Relaxed surfaces of TlLuTe2 (R-3m)

Miller indices refer to the conventional cell with roughly a = 4.4 Å, c = 24.3 Å. A slab's termination, or an adsorbate's site, needn't be the most stable one. Unless it was free, the lattice is the bulk crystal's, which may come from another functional.

A (0001) slab (4 Lu, 8 Te and 4 Tl atoms), relaxed in r2SCAN+rVV10:
16
Lattice="4.3359 0 0 0 7.51 0 0 0 31.4333" pbc="T T F"
Tl 0 0.047 8.001
Te 0 2.539 9.946
Te 2.168 6.231 9.955
Lu 2.168 1.272 11.622
Lu 0 4.987 11.705
Te 0 0.002 13.353
Te 2.168 3.752 13.389
Tl 2.168 6.285 15.66
Tl 0 2.477 15.773
Te 0 5.009 18.044
Te 2.168 1.25 18.081
Lu 2.168 3.775 19.728
Lu 0 7.49 19.811
Te 0 2.531 21.478
Te 2.168 6.222 21.487
Tl 2.168 1.205 23.433

A (0001) slab (2 Lu, 4 Te and 2 Tl atoms), relaxed in r2SCAN+rVV10 with the first 3 atoms held:
8
Lattice="4.3359 0 0 -2.168 3.755 0 0 0 29.0915" pbc="T T F"
Lu 2.168 1.252 11.668
Te 0 0 13.375
Tl 0 2.503 15.717
Tl 0 0 7.715
Te 0 2.503 9.87
Te 2.168 1.252 17.78
Lu 0 0 19.62
Te 0 2.503 21.181

A (10-17) slab (12 Lu, 24 Te and 12 Tl atoms), relaxed in r2SCAN+rVV10:
48
Lattice="8.6718 0 0 -2.168 11.9299 0 0 0 30.5308" pbc="T T F"
Tl 6.501 11.565 7.839
Te 0.003 9.3 8.492
Te 4.335 9.294 8.49
Te 0.003 5.269 9.204
Te 4.334 5.275 9.215
Lu 2.164 7.308 9.189
Lu 6.509 7.334 9.204
Tl 2.193 2.839 10.139
Tl 6.479 2.828 10.185
Te 0 0.263 11.03
Te 4.337 0.257 10.999
Lu 4.32 10.15 11.422
Lu 0.017 10.152 11.426
Te 2.168 8.055 11.968
Te 6.505 8.078 11.983
Tl -0.008 5.509 12.595
Tl 4.345 5.516 12.608
Te 2.163 3.003 13.555
Te 6.509 3.005 13.579
Lu -0.004 0.922 14.017
Lu 4.34 0.914 13.952
Te -0.001 10.786 14.386
Te 4.338 10.782 14.385
Tl 2.163 8.268 15.265
Tl 6.509 8.279 15.266
Te 0.001 5.761 16.145
Te 4.334 5.765 16.145
Lu 2.172 3.695 16.514
Lu 6.5 3.702 16.578
Te 0.005 1.614 16.976
Te 4.331 1.612 16.951
Tl 0.008 11.038 17.936
Tl 4.327 11.031 17.923
Te 2.167 8.469 18.548
Te 6.504 8.491 18.563
Lu -0.017 6.395 19.105
Lu 4.352 6.397 19.109
Te 2.168 4.354 19.501
Te 6.503 4.36 19.531
Tl 4.361 1.789 20.345
Tl -0.025 1.778 20.392
Lu 2.163 9.213 21.327
Lu 6.507 9.238 21.342
Te -0.003 11.277 21.327
Te 4.338 11.272 21.316
Te -0.003 7.246 22.039
Te 4.337 7.253 22.041
Tl 2.171 4.982 22.692
